Relaxed structures from a DFT study of an adlayer of dmbd on Ru(0001)

They can include metastable forms and reference structures, such as a clean host or a free molecule. Learned potentials proposed many of the starting structures, and made any amorphous part.

A slab (C18H30Ru64), relaxed in rev-vdW-DF2 with the first 32 atoms held:
112
Lattice="10.8425 0 0 -5.4212 9.3898 0 0 0 25" pbc="T T F"
Ru 0 1.565 6
Ru 2.711 1.565 6
Ru 5.421 1.565 6
Ru 8.132 1.565 6
Ru -1.355 3.912 6
Ru 1.355 3.912 6
Ru 4.066 3.912 6
Ru 6.777 3.912 6
Ru -2.711 6.26 6
Ru 0 6.26 6
Ru 2.711 6.26 6
Ru 5.421 6.26 6
Ru -4.066 8.607 6
Ru -1.355 8.607 6
Ru 1.355 8.607 6
Ru 4.066 8.607 6
Ru 1.355 0.783 8.138
Ru 4.066 0.783 8.138
Ru 6.777 0.783 8.138
Ru 9.487 0.783 8.138
Ru 0 3.13 8.138
Ru 2.711 3.13 8.138
Ru 5.421 3.13 8.138
Ru 8.132 3.13 8.138
Ru -1.355 5.477 8.138
Ru 1.355 5.477 8.138
Ru 4.066 5.477 8.138
Ru 6.777 5.477 8.138
Ru -2.711 7.825 8.138
Ru 0 7.825 8.138
Ru 2.711 7.825 8.138
Ru 5.421 7.825 8.138
Ru -1.34 3.922 10.222
Ru -4.064 8.611 10.228
Ru 2.726 1.546 10.279
Ru -0.009 1.563 10.272
Ru 5.422 1.577 10.278
Ru 8.147 1.579 10.279
Ru 1.386 3.919 10.254
Ru 4.078 3.912 10.251
Ru 6.788 3.913 10.274
Ru 2.719 6.248 10.293
Ru -2.701 6.272 10.288
Ru 0.013 6.251 10.263
Ru 5.425 6.258 10.28
Ru -1.339 8.597 10.273
Ru 1.363 8.6 10.268
Ru 4.077 8.601 10.25
Ru 1.351 0.804 12.31
Ru 6.77 0.766 12.325
Ru 0.02 3.132 12.305
Ru 2.684 3.124 12.28
Ru 5.417 3.169 12.316
Ru -1.355 5.487 12.314
Ru 6.797 5.481 12.304
Ru 0.007 7.789 12.307
Ru 2.744 7.842 12.291
Ru 5.439 7.833 12.324
Ru 4.095 0.792 12.384
Ru 8.133 3.171 12.435
Ru 9.445 0.805 12.467
Ru 1.409 5.48 12.489
Ru 4.118 5.489 12.489
Ru -2.674 7.832 12.452
C -1.338 3.742 14.046
C -3.999 8.689 14.001
C 8.071 0.351 14.139
H 1.245 0.413 14.223
H 6.978 0.732 14.221
H -0.262 3.34 14.168
H 5.899 8.165 14.324
C 4.522 4.444 14.375
C 3.776 0.992 14.54
C 9.039 1.357 14.536
C 8.52 2.765 14.503
H 4.152 3.416 14.489
H -1.385 4.756 14.499
C 1.167 6.267 14.493
H 2.827 1.534 14.628
C 2.119 5.201 14.611
C 3.579 5.526 14.591
H 1.489 7.305 14.617
H 2.715 8.771 14.647
C -2.808 8.142 14.676
H 5.5 4.585 14.838
H 0.185 6.081 14.932
C -1.691 8.997 14.923
H 4.598 1.537 15.018
H 7.081 6.26 15.057
H 2.051 3.072 15.213
C -3.014 6.915 15.529
H 0.05 1.664 15.649
H 6.641 2.537 15.576
C 7.564 3.136 15.614
C 1.748 4.068 15.557
H 7.286 4.196 15.565
C 4.008 6.541 15.633
H 5.077 6.774 15.557
H 3.444 7.48 15.596
C 9.984 1.043 15.68
H -2.097 6.325 15.651
H 0.334 9.057 15.68
H 4.868 9.379 15.689
H 0.669 4.044 15.762
C -0.632 8.585 15.909
H -0.485 7.508 16.014
H 2.258 4.246 16.524
H -3.374 7.186 16.541
H 9.482 1.245 16.645
H 8.033 2.963 16.602
H 3.837 6.11 16.639
H -0.945 8.969 16.899

A slab (C18H30Ru64), relaxed in rev-vdW-DF2 with the first 32 atoms held:
112
Lattice="10.8425 0 0 -5.4212 9.3898 0 0 0 25" pbc="T T F"
Ru 0 1.565 6
Ru 2.711 1.565 6
Ru 5.421 1.565 6
Ru 8.132 1.565 6
Ru -1.355 3.912 6
Ru 1.355 3.912 6
Ru 4.066 3.912 6
Ru 6.777 3.912 6
Ru -2.711 6.26 6
Ru 0 6.26 6
Ru 2.711 6.26 6
Ru 5.421 6.26 6
Ru -4.066 8.607 6
Ru -1.355 8.607 6
Ru 1.355 8.607 6
Ru 4.066 8.607 6
Ru 1.355 0.783 8.138
Ru 4.066 0.783 8.138
Ru 6.777 0.783 8.138
Ru 9.487 0.783 8.138
Ru 0 3.13 8.138
Ru 2.711 3.13 8.138
Ru 5.421 3.13 8.138
Ru 8.132 3.13 8.138
Ru -1.355 5.477 8.138
Ru 1.355 5.477 8.138
Ru 4.066 5.477 8.138
Ru 6.777 5.477 8.138
Ru -2.711 7.825 8.138
Ru 0 7.825 8.138
Ru 2.711 7.825 8.138
Ru 5.421 7.825 8.138
Ru -1.335 3.921 10.221
Ru 4.079 3.903 10.231
Ru -4.069 8.607 10.244
Ru 2.72 1.538 10.282
Ru -0.012 1.562 10.278
Ru 5.422 1.567 10.286
Ru 8.148 1.568 10.288
Ru 1.367 3.914 10.263
Ru 6.783 3.918 10.268
Ru 2.729 6.239 10.269
Ru -2.708 6.275 10.282
Ru 0.002 6.258 10.254
Ru 5.425 6.256 10.276
Ru -1.347 8.599 10.277
Ru 1.356 8.608 10.262
Ru 4.085 8.613 10.259
Ru 1.343 0.798 12.324
Ru 6.775 0.784 12.341
Ru 0.021 3.128 12.314
Ru 2.701 3.119 12.3
Ru 5.433 3.155 12.319
Ru -1.365 5.499 12.317
Ru 6.769 5.482 12.309
Ru 0.006 7.807 12.309
Ru 2.727 7.81 12.269
Ru 5.429 7.822 12.334
Ru 4.088 0.773 12.392
Ru 8.125 3.172 12.395
Ru 1.398 5.491 12.428
Ru 9.416 0.808 12.537
Ru 4.1 5.454 12.459
Ru -2.691 7.824 12.456
C -1.354 3.885 13.964
C -4.018 8.669 14.026
C 3.895 4.005 14.102
C 1.57 6.845 14.104
H 3.022 3.27 14.2
H -0.277 3.503 14.155
H 2.456 7.538 14.168
H 1.25 0.391 14.257
C 8.119 0.511 14.287
H 7.019 0.843 14.279
H -1.411 4.949 14.336
H 5.87 8.156 14.348
C 8.501 2.941 14.479
C 3.477 5.337 14.517
C 1.984 5.521 14.525
C 3.812 0.873 14.58
C 9.051 1.556 14.591
H 4.788 3.563 14.584
H 0.688 7.304 14.565
H 2.877 1.437 14.681
C -2.847 8.085 14.711
H 2.794 8.999 14.894
H 4.652 1.403 15.045
H 7.033 6.206 14.977
C -1.712 8.889 14.993
H 6.986 4.269 15.283
C 7.498 3.335 15.539
C -3.106 6.848 15.525
H 4.161 7.133 15.548
H 0.13 1.904 15.577
H 5.284 5.759 15.629
C 4.225 6.036 15.63
C 10.052 1.314 15.704
H 6.731 2.552 15.655
H 1.406 3.748 15.655
C 1.266 4.84 15.67
H 0.188 5.048 15.676
H -2.201 6.257 15.711
H 10.336 0.254 15.774
H 0.261 8.934 15.882
C -0.708 8.433 16.018
H -0.551 7.349 16.067
H 7.988 3.466 16.524
H -3.551 7.1 16.508
H 1.673 5.206 16.632
H 3.807 5.753 16.615
H 9.605 1.605 16.675
H -1.09 8.743 17.01

A slab (C24H40Ru64), relaxed in rev-vdW-DF2 with the first 32 atoms held:
128
Lattice="10.8425 0 0 -5.4212 9.3898 0 0 0 25" pbc="T T F"
Ru 0 1.565 6
Ru 2.711 1.565 6
Ru 5.421 1.565 6
Ru 8.132 1.565 6
Ru -1.355 3.912 6
Ru 1.355 3.912 6
Ru 4.066 3.912 6
Ru 6.777 3.912 6
Ru -2.711 6.26 6
Ru 0 6.26 6
Ru 2.711 6.26 6
Ru 5.421 6.26 6
Ru -4.066 8.607 6
Ru -1.355 8.607 6
Ru 1.355 8.607 6
Ru 4.066 8.607 6
Ru 1.355 0.783 8.138
Ru 4.066 0.783 8.138
Ru 6.777 0.783 8.138
Ru 9.487 0.783 8.138
Ru 0 3.13 8.138
Ru 2.711 3.13 8.138
Ru 5.421 3.13 8.138
Ru 8.132 3.13 8.138
Ru -1.355 5.477 8.138
Ru 1.355 5.477 8.138
Ru 4.066 5.477 8.138
Ru 6.777 5.477 8.138
Ru -2.711 7.825 8.138
Ru 0 7.825 8.138
Ru 2.711 7.825 8.138
Ru 5.421 7.825 8.138
Ru -1.353 3.909 10.246
Ru 4.079 3.923 10.248
Ru -4.046 8.611 10.247
Ru 1.345 8.613 10.248
Ru 4.094 8.638 10.249
Ru 2.718 1.546 10.297
Ru 0.011 1.56 10.266
Ru 5.42 1.553 10.292
Ru 8.142 1.565 10.257
Ru 1.375 3.923 10.276
Ru 6.786 3.91 10.261
Ru 2.715 6.24 10.281
Ru -2.721 6.254 10.259
Ru 0.009 6.271 10.253
Ru 5.419 6.252 10.276
Ru -1.341 8.617 10.259
Ru -0.01 3.123 12.297
Ru 2.752 3.155 12.299
Ru 5.428 3.157 12.309
Ru -1.353 5.467 12.287
Ru -2.717 7.831 12.278
Ru 0.019 7.843 12.306
Ru 5.444 7.837 12.288
Ru 2.761 7.876 12.261
Ru 6.804 0.821 12.35
Ru 9.491 0.75 12.372
Ru 8.205 3.163 12.362
Ru 6.795 5.452 12.353
Ru 1.383 0.75 12.479
Ru 4.092 0.79 12.515
Ru 1.348 5.513 12.454
Ru 4.051 5.528 12.477
C -1.529 4.001 14.092
C 3.882 4.224 14.149
H -1.216 5.152 14.071
H 3.304 8.053 14.072
H 3.144 3.362 14.192
C 3.897 9.031 14.22
H 7.475 2.282 14.342
H -0.535 3.506 14.273
H -3.033 6.365 14.291
C 1.077 6.739 14.314
C 6.887 1.338 14.434
H -1.55 8.022 14.374
H 4.911 8.604 14.388
C -1.085 9.025 14.353
C 1.057 1.447 14.493
C 6.991 5.625 14.486
H 1.603 7.686 14.497
C 1.997 0.381 14.631
H 1.421 2.47 14.574
H 4.822 3.902 14.626
C 1.778 5.489 14.572
C 3.281 5.479 14.569
C 3.45 0.733 14.652
H 5.873 1.66 14.675
H 6.117 6.192 14.799
H 0.085 6.761 14.778
H -0.098 9.022 14.808
H 0.05 1.32 14.88
C -2.268 3.957 15.383
C 8.762 0.111 15.529
C 7.439 4.703 15.531
H -4.698 8.193 15.518
C 7.504 0.642 15.587
H -2.97 7.86 15.607
C -3.718 8.658 15.626
H 4.808 6.649 15.66
C 3.747 1.648 15.836
H 4.722 2.141 15.825
H 1.486 3.693 15.849
C 1.195 4.746 15.763
H 0.105 4.815 15.786
C 3.81 6.221 15.778
H 2.98 2.423 15.952
H 3.121 7.034 16.041
H -0.793 2.615 16.231
C -1.647 3.222 16.547
H 3.855 5.538 16.644
H -3.687 9.102 16.639
H 10.52 0.53 16.698
H 5.696 4.252 16.738
H 1.554 5.246 16.682
H 5.772 0.156 16.755
H 3.71 1.037 16.756
C 6.688 4.725 16.839
C 4.174 9.331 16.781
C 6.725 0.692 16.881
H 8.484 2.553 17.044
H 4.489 8.298 16.982
H 6.458 1.721 17.177
H 6.503 5.761 17.169
H -1.279 3.929 17.312
H 7.22 4.207 17.646
H 7.242 0.214 17.721
H 9.081 0.312 17.673

A slab (C24H40Ru64), relaxed in rev-vdW-DF2 with the first 32 atoms held:
128
Lattice="10.8425 0 0 -5.4212 9.3898 0 0 0 25" pbc="T T F"
Ru 0 1.565 6
Ru 2.711 1.565 6
Ru 5.421 1.565 6
Ru 8.132 1.565 6
Ru -1.355 3.912 6
Ru 1.355 3.912 6
Ru 4.066 3.912 6
Ru 6.777 3.912 6
Ru -2.711 6.26 6
Ru 0 6.26 6
Ru 2.711 6.26 6
Ru 5.421 6.26 6
Ru -4.066 8.607 6
Ru -1.355 8.607 6
Ru 1.355 8.607 6
Ru 4.066 8.607 6
Ru 1.355 0.783 8.138
Ru 4.066 0.783 8.138
Ru 6.777 0.783 8.138
Ru 9.487 0.783 8.138
Ru 0 3.13 8.138
Ru 2.711 3.13 8.138
Ru 5.421 3.13 8.138
Ru 8.132 3.13 8.138
Ru -1.355 5.477 8.138
Ru 1.355 5.477 8.138
Ru 4.066 5.477 8.138
Ru 6.777 5.477 8.138
Ru -2.711 7.825 8.138
Ru 0 7.825 8.138
Ru 2.711 7.825 8.138
Ru 5.421 7.825 8.138
Ru 4.082 3.916 10.235
Ru -2.704 6.257 10.231
Ru -4.039 8.618 10.247
Ru -1.352 8.616 10.241
Ru -0.009 1.567 10.271
Ru 2.736 1.561 10.281
Ru 5.417 1.56 10.309
Ru 8.147 1.569 10.254
Ru -1.354 3.935 10.284
Ru 1.375 3.921 10.278
Ru 6.801 3.888 10.272
Ru 5.401 6.248 10.264
Ru -0.01 6.256 10.282
Ru 2.736 6.25 10.277
Ru 1.372 8.601 10.271
Ru 4.061 8.614 10.255
Ru 1.383 0.796 12.283
Ru 6.804 0.769 12.319
Ru 0.019 3.134 12.313
Ru 2.738 3.143 12.301
Ru 5.454 3.138 12.32
Ru 6.774 5.463 12.268
Ru -2.702 7.842 12.284
Ru 5.418 7.847 12.279
Ru -0.032 7.865 12.29
Ru 9.574 0.712 12.378
Ru 1.35 5.479 12.35
Ru 2.695 7.877 12.37
Ru 8.193 3.135 12.491
Ru -1.382 5.528 12.507
Ru 4.085 5.53 12.488
Ru 4.029 0.798 12.581
H 1.678 6.444 13.873
C 4.161 4.045 13.984
C -2.906 5.947 14.035
H 7.343 0.499 14.136
H 6.919 5.349 14.057
H 5.547 7.998 14.114
C -1.215 2.721 14.165
H -0.167 3.206 14.197
H 3.332 3.304 14.2
H 5.15 3.538 14.241
C 5.125 9.105 14.158
C 2.127 8.749 14.26
C -1.422 8.923 14.306
H 0.635 0.273 14.415
H -0.562 8.264 14.541
H -2.366 8.402 14.518
H 1.653 2.456 14.592
C 8.608 3.633 14.616
C -1.903 5.094 14.629
C 1.499 5.505 14.569
H -3.09 6.895 14.556
H 1.163 8.339 14.583
H 6.005 1.663 14.729
H 9.65 1.763 14.69
C 3.951 5.3 14.743
C 3.983 0.886 14.838
H 0.519 5.419 15.008
C 2.599 5.3 15.338
H 5.938 6.081 15.281
C 4.334 8.988 15.43
C 5.246 1.43 15.48
C 3.005 8.732 15.466
C 1.809 1.985 15.565
C 5 5.767 15.737
C 2.853 1.186 15.793
H 7.667 2.076 15.794
C 7.812 3.161 15.815
H 6.835 3.655 15.899
H -0.893 6.609 15.866
H 5.03 2.358 16.03
C -1.37 5.622 15.961
H 5.677 0.716 16.201
H 1.068 2.194 16.341
H 4.617 6.627 16.295
H -0.658 4.934 16.439
H 5.234 4.974 16.472
H -4.66 8.806 16.533
H 1.324 8.016 16.632
H 8.374 3.391 16.74
H -2.218 5.739 16.663
C 5.136 9.089 16.704
C 2.476 4.931 16.795
C 2.294 8.509 16.785
H 3.02 3.996 17.013
H -0.284 0.73 17.1
H 1.425 4.793 17.081
H -2.257 8.854 17.079
C 3.043 0.559 17.161
H 7.524 0.075 17.307
H 2.903 5.708 17.448
H 2.874 7.888 17.483
H 4.738 8.451 17.506
H 3.95 0.938 17.657
H 2.189 0.769 17.819

A slab (C24H40Ru64), relaxed in rev-vdW-DF2 with the first 32 atoms held:
128
Lattice="10.8425 0 0 -5.4212 9.3898 0 0 0 25" pbc="T T F"
Ru 0 1.565 6
Ru 2.711 1.565 6
Ru 5.421 1.565 6
Ru 8.132 1.565 6
Ru -1.355 3.912 6
Ru 1.355 3.912 6
Ru 4.066 3.912 6
Ru 6.777 3.912 6
Ru -2.711 6.26 6
Ru 0 6.26 6
Ru 2.711 6.26 6
Ru 5.421 6.26 6
Ru -4.066 8.607 6
Ru -1.355 8.607 6
Ru 1.355 8.607 6
Ru 4.066 8.607 6
Ru 1.355 0.783 8.138
Ru 4.066 0.783 8.138
Ru 6.777 0.783 8.138
Ru 9.487 0.783 8.138
Ru 0 3.13 8.138
Ru 2.711 3.13 8.138
Ru 5.421 3.13 8.138
Ru 8.132 3.13 8.138
Ru -1.355 5.477 8.138
Ru 1.355 5.477 8.138
Ru 4.066 5.477 8.138
Ru 6.777 5.477 8.138
Ru -2.711 7.825 8.138
Ru 0 7.825 8.138
Ru 2.711 7.825 8.138
Ru 5.421 7.825 8.138
Ru 1.337 3.938 10.24
Ru 6.76 3.939 10.241
Ru -4.07 8.621 10.247
Ru -1.331 8.621 10.233
Ru 1.35 8.618 10.247
Ru 4.089 8.621 10.236
Ru -0.003 1.569 10.268
Ru 2.717 1.558 10.27
Ru 5.416 1.568 10.268
Ru 8.139 1.558 10.267
Ru -1.345 3.941 10.259
Ru 4.074 3.94 10.258
Ru -2.703 6.235 10.298
Ru 0.012 6.247 10.312
Ru 2.715 6.234 10.298
Ru 5.431 6.248 10.309
Ru -0.007 3.166 12.285
Ru 2.694 3.172 12.258
Ru 5.411 3.169 12.282
Ru 8.117 3.174 12.257
Ru -2.679 7.872 12.255
Ru 0.002 7.871 12.288
Ru 2.738 7.867 12.258
Ru 5.426 7.869 12.285
Ru 1.384 0.811 12.433
Ru 4.06 0.843 12.447
Ru 6.803 0.804 12.423
Ru 9.48 0.846 12.44
Ru -1.369 5.519 12.539
Ru 1.308 5.522 12.535
Ru 4.058 5.517 12.536
Ru 6.727 5.53 12.52
C 1.449 2.148 14.085
C 6.862 2.15 14.067
H 3.145 8.135 14.143
C -1.45 8.93 14.111
C 3.942 8.926 14.09
H 2.228 2.948 14.161
H 7.635 2.953 14.155
H -2.23 8.134 14.175
C 6.841 6.625 14.346
C -1.585 4.514 14.427
C 3.897 4.493 14.414
C 1.459 6.532 14.407
H 0.963 7.512 14.422
H 6.322 7.594 14.359
C 8.867 0.823 14.541
C 1.96 0.868 14.541
C 7.366 0.871 14.532
H 0.515 2.538 14.504
H 5.914 2.525 14.468
H -1.086 3.539 14.457
H 4.415 3.53 14.457
H -0.527 8.54 14.541
H 4.851 8.527 14.541
C 3.465 0.829 14.551
C 0.667 5.398 14.734
C 6.104 5.474 14.733
C -0.796 5.658 14.732
C 4.635 5.662 14.736
H -2.999 6.698 14.732
H 2.899 4.447 14.817
H -2.576 4.48 14.846
H 2.449 6.572 14.829
H -5.044 9.241 15.742
C 1.419 0.168 15.782
C 6.824 0.186 15.779
C 3.988 1.525 15.807
C 9.406 1.5 15.797
H -0.393 1.81 15.758
H 5.02 1.875 15.777
H 6.847 3.627 15.803
H 3.651 7.412 15.811
H 0.349 9.306 15.758
H 1.862 3.853 15.913
H 8.801 2.385 16.042
C 1.012 4.539 15.967
C 6.534 4.663 15.976
C -1.127 6.51 15.973
C 4.228 6.498 15.977
H -2.082 7.041 16.008
H -3.394 8.673 16.017
H 1.979 8.666 16.002
H 3.355 2.39 16.051
H -0.337 7.251 16.16
H 0.145 3.93 16.257
H 7.343 5.161 16.531
H 5.14 6.824 16.501
H 6.949 0.858 16.649
H 1.5 0.846 16.651
H 3.921 0.833 16.667
H 9.322 0.809 16.657
H 5.673 4.593 16.658
H 3.647 5.88 16.681
H 1.224 5.221 16.81
H -1.132 5.832 16.845

A slab (C24H40Ru64), relaxed in rev-vdW-DF2 with the first 32 atoms held:
128
Lattice="10.8425 0 0 -5.4212 9.3898 0 0 0 25" pbc="T T F"
Ru 0 1.565 6
Ru 2.711 1.565 6
Ru 5.421 1.565 6
Ru 8.132 1.565 6
Ru -1.355 3.912 6
Ru 1.355 3.912 6
Ru 4.066 3.912 6
Ru 6.777 3.912 6
Ru -2.711 6.26 6
Ru 0 6.26 6
Ru 2.711 6.26 6
Ru 5.421 6.26 6
Ru -4.066 8.607 6
Ru -1.355 8.607 6
Ru 1.355 8.607 6
Ru 4.066 8.607 6
Ru 1.355 0.783 8.138
Ru 4.066 0.783 8.138
Ru 6.777 0.783 8.138
Ru 9.487 0.783 8.138
Ru 0 3.13 8.138
Ru 2.711 3.13 8.138
Ru 5.421 3.13 8.138
Ru 8.132 3.13 8.138
Ru -1.355 5.477 8.138
Ru 1.355 5.477 8.138
Ru 4.066 5.477 8.138
Ru 6.777 5.477 8.138
Ru -2.711 7.825 8.138
Ru 0 7.825 8.138
Ru 2.711 7.825 8.138
Ru 5.421 7.825 8.138
Ru 4.082 3.922 10.242
Ru 0.011 6.269 10.246
Ru 1.345 8.615 10.238
Ru 2.718 1.539 10.293
Ru 0.004 1.557 10.275
Ru 5.422 1.551 10.297
Ru 8.139 1.563 10.262
Ru -1.354 3.909 10.254
Ru 1.372 3.916 10.264
Ru 6.793 3.911 10.262
Ru 2.726 6.247 10.266
Ru -2.721 6.253 10.264
Ru 5.425 6.255 10.278
Ru -4.054 8.617 10.255
Ru -1.352 8.62 10.263
Ru 4.084 8.636 10.263
Ru -0.002 3.124 12.299
Ru 2.761 3.156 12.277
Ru 5.435 3.168 12.301
Ru -1.336 5.484 12.289
Ru -2.726 7.828 12.286
Ru 5.408 7.847 12.306
Ru -0.002 7.858 12.292
Ru 2.686 7.857 12.276
Ru 9.479 0.722 12.389
Ru 6.822 0.842 12.363
Ru 8.205 3.159 12.401
Ru 1.391 5.487 12.402
Ru 6.818 5.483 12.363
Ru 1.4 0.786 12.495
Ru 4.113 0.794 12.532
Ru 4.083 5.532 12.452
H -1.084 5.243 14.042
C -1.454 4.098 14.072
C 3.998 4.203 14.108
C 1.488 6.932 14.087
H 3.297 3.326 14.158
H -0.474 3.584 14.27
H -2.86 6.623 14.283
H 2.259 7.739 14.256
H 4.324 8.123 14.291
C 6.996 1.507 14.393
C 1.241 1.706 14.449
H 7.599 2.451 14.359
C -0.99 9.133 14.425
C 4.165 9.245 14.371
H 1.712 2.687 14.504
C 1.913 5.592 14.493
C 7.156 5.872 14.452
H -1.433 8.124 14.488
C 2.084 0.557 14.635
H 5.988 1.866 14.624
H 4.956 3.908 14.575
C 3.408 5.447 14.557
H 0.562 7.275 14.568
H 10.577 0.177 14.664
C 3.547 0.848 14.68
H 6.296 6.464 14.764
H 0.262 1.723 14.923
H 0.004 9.177 14.867
C -2.183 4.121 15.368
H -4.593 8.311 15.444
C 7.599 4.963 15.531
C 8.72 0.094 15.573
C 7.541 0.76 15.567
C 1.165 5.042 15.695
H 0.109 5.337 15.68
H 4.982 6.46 15.716
C -3.708 8.9 15.682
H 4.811 2.273 15.835
H 1.221 3.951 15.807
C 3.949 6.121 15.793
H -2.883 8.197 15.849
C 3.843 1.771 15.861
H 3.068 2.538 15.992
H 3.321 6.979 16.049
H -0.96 2.517 16.152
C -1.607 3.324 16.513
H 1.523 0.028 16.64
H 3.908 5.42 16.647
H 1.597 5.478 16.615
H 3.828 1.154 16.777
H 4.803 8.458 16.78
C 6.799 0.967 16.874
C 6.938 5.093 16.884
C 3.924 9.092 16.908
H 5.932 0.29 16.957
H 6.407 1.99 16.951
H 6.015 4.49 16.953
H 8.459 2.863 17.133
H 6.647 6.135 17.083
H -0.997 3.964 17.176
H 9.674 0.601 17.462
H 3.23 8.548 17.565
H 7.597 4.773 17.701
H 7.427 0.794 17.755
